Relaxed surfaces of HfGeSe3 (Pnma)

Miller indices refer to the conventional cell with roughly a = 10.0 Å, b = 3.8 Å, c = 15.0 Å. A slab's termination, or an adsorbate's site, needn't be the most stable one. Unless it was free, the lattice is the bulk crystal's, which may come from another functional.

A (103) slab (12 Ge, 12 Hf and 36 Se atoms), relaxed in r2SCAN+rVV10:
60
Lattice="3.7444 0 0 0 32.4584 0 0 0 31.4234" pbc="T T F"
Se 2.808 31.695 7.192
Ge 0.936 29.97 7.376
Hf 2.808 31.697 9.843
Se 0.936 1.135 9.892
Se 0.936 29.788 9.887
Se 0.936 13.54 9.999
Se 2.808 16.928 9.997
Se 0.936 20.244 10.121
Hf 2.808 14.705 11.487
Hf 0.936 18.032 11.541
Ge 2.808 21.058 11.676
Se 2.808 7.586 11.765
Ge 0.936 11.653 11.751
Ge 0.936 5.844 12.001
Se 2.808 31.668 12.527
Hf 0.936 1.098 12.576
Se 2.808 2.988 12.684
Se 0.936 15.794 13.04
Se 2.808 12.633 13.172
Se 2.808 19.025 13.174
Se 0.936 28.647 13.868
Se 2.808 25.351 14.112
Se 0.936 9.566 14.339
Hf 2.808 7.679 14.397
Se 0.936 22.113 14.41
Se 0.936 5.777 14.534
Se 0.936 0.913 15.225
Ge 2.808 2.647 15.265
Ge 2.808 29.671 15.276
Hf 0.936 26.588 15.535
Hf 2.808 23.314 15.888
Ge 0.936 20.232 16.148
Ge 0.936 14.797 16.158
Se 2.808 16.531 16.198
Se 2.808 11.667 16.889
Hf 0.936 9.765 17.027
Se 2.808 27.789 17.013
Se 2.808 7.877 17.084
Se 0.936 24.552 17.311
Se 2.808 21.256 17.555
Se 0.936 30.877 18.25
Se 0.936 4.811 18.252
Se 2.808 1.65 18.383
Se 0.936 14.456 18.74
Hf 2.808 16.346 18.847
Se 0.936 18.234 18.896
Ge 2.808 11.6 19.422
Ge 2.808 5.791 19.672
Se 0.936 9.858 19.659
Ge 0.936 28.844 19.747
Hf 0.936 2.739 19.936
Hf 2.808 31.87 19.882
Se 2.808 29.658 21.303
Se 0.936 0.516 21.427
Se 2.808 3.903 21.425
Se 2.808 16.309 21.531
Se 2.808 20.115 21.537
Hf 0.936 18.206 21.58
Ge 2.808 19.932 24.047
Se 0.936 18.207 24.231

A (102) slab (8 Ge, 8 Hf and 24 Se atoms), relaxed in r2SCAN+rVV10 with the first 20 atoms held:
40
Lattice="3.7444 0 0 0 24.1188 0 0 0 29.9302" pbc="T T F"
Se 0.936 13.509 12.597
Se 2.808 23.043 12.961
Hf 0.936 0.806 13.213
Se 2.808 16.801 13.25
Ge 0.936 5.766 13.256
Se 2.808 2.679 13.502
Se 2.808 7.498 13.457
Se 0.936 19.942 13.74
Ge 0.936 11.294 13.937
Hf 2.808 14.342 14.3
Hf 0.936 17.602 14.972
Ge 2.808 20.65 15.334
Se 2.808 12.002 15.531
Se 0.936 0.327 15.814
Se 0.936 5.146 15.769
Ge 2.808 2.059 16.015
Se 0.936 15.143 16.021
Hf 2.808 7.019 16.058
Se 0.936 8.901 16.31
Se 2.808 18.435 16.674
Ge 0.936 21.92 7.65
Se 2.808 23.654 7.66
Se 0.936 21.457 10.124
Hf 2.808 23.358 10.297
Se 0.936 1.12 10.547
Se 0.936 21.37 18.376
Se 2.808 6.746 18.715
Se 2.808 0.417 19.021
Hf 0.936 8.625 18.965
Se 2.808 10.512 19.215
Se 0.936 3.555 19.395
Ge 0.936 19.123 19.528
Hf 2.808 22.091 20.145
Hf 0.936 1.235 20.726
Ge 2.808 4.288 20.957
Se 2.808 19.679 21.194
Se 0.936 8.187 21.589
Ge 2.808 9.92 21.675
Se 0.936 22.93 21.85
Se 2.808 2.154 22.384

A (101) slab (8 Ge, 8 Hf and 24 Se atoms), relaxed in r2SCAN+rVV10:
40
Lattice="3.7444 0 0 0 17.2806 0 0 0 32.4347" pbc="T T F"
Ge 0.936 16.737 7.56
Se 2.808 1.06 8.223
Se 0.936 6.941 9.499
Se 0.936 15.35 9.675
Ge 0.936 4.446 10.142
Hf 2.808 17.044 10.549
Se 2.808 9.907 11.113
Se 0.936 1.441 11.419
Hf 2.808 7.253 11.362
Se 2.808 4.63 11.856
Se 0.936 12.736 12.722
Hf 0.936 10.116 13.006
Se 2.808 15.893 12.951
Se 0.936 7.452 13.253
Hf 0.936 0.287 13.842
Ge 2.808 12.818 14.462
Se 2.808 1.95 14.745
Se 2.808 10.294 14.903
Ge 0.936 4.963 15.54
Se 0.936 16.223 16.112
Se 2.808 6.519 16.323
Ge 2.808 0.498 16.895
Se 0.936 12.447 17.532
Se 0.936 3.511 17.689
Ge 0.936 9.923 17.972
Hf 2.808 5.174 18.593
Se 2.808 15.29 19.182
Hf 2.808 12.625 19.429
Se 0.936 6.848 19.484
Se 2.808 10.006 19.713
Se 0.936 0.831 20.578
Se 2.808 4.02 21.015
Hf 0.936 15.488 21.073
Se 0.936 12.834 21.321
Hf 0.936 5.698 21.886
Ge 2.808 1.015 22.293
Se 2.808 7.391 22.76
Se 2.808 15.8 22.935
Se 0.936 4.401 24.212
Ge 2.808 6.004 24.875
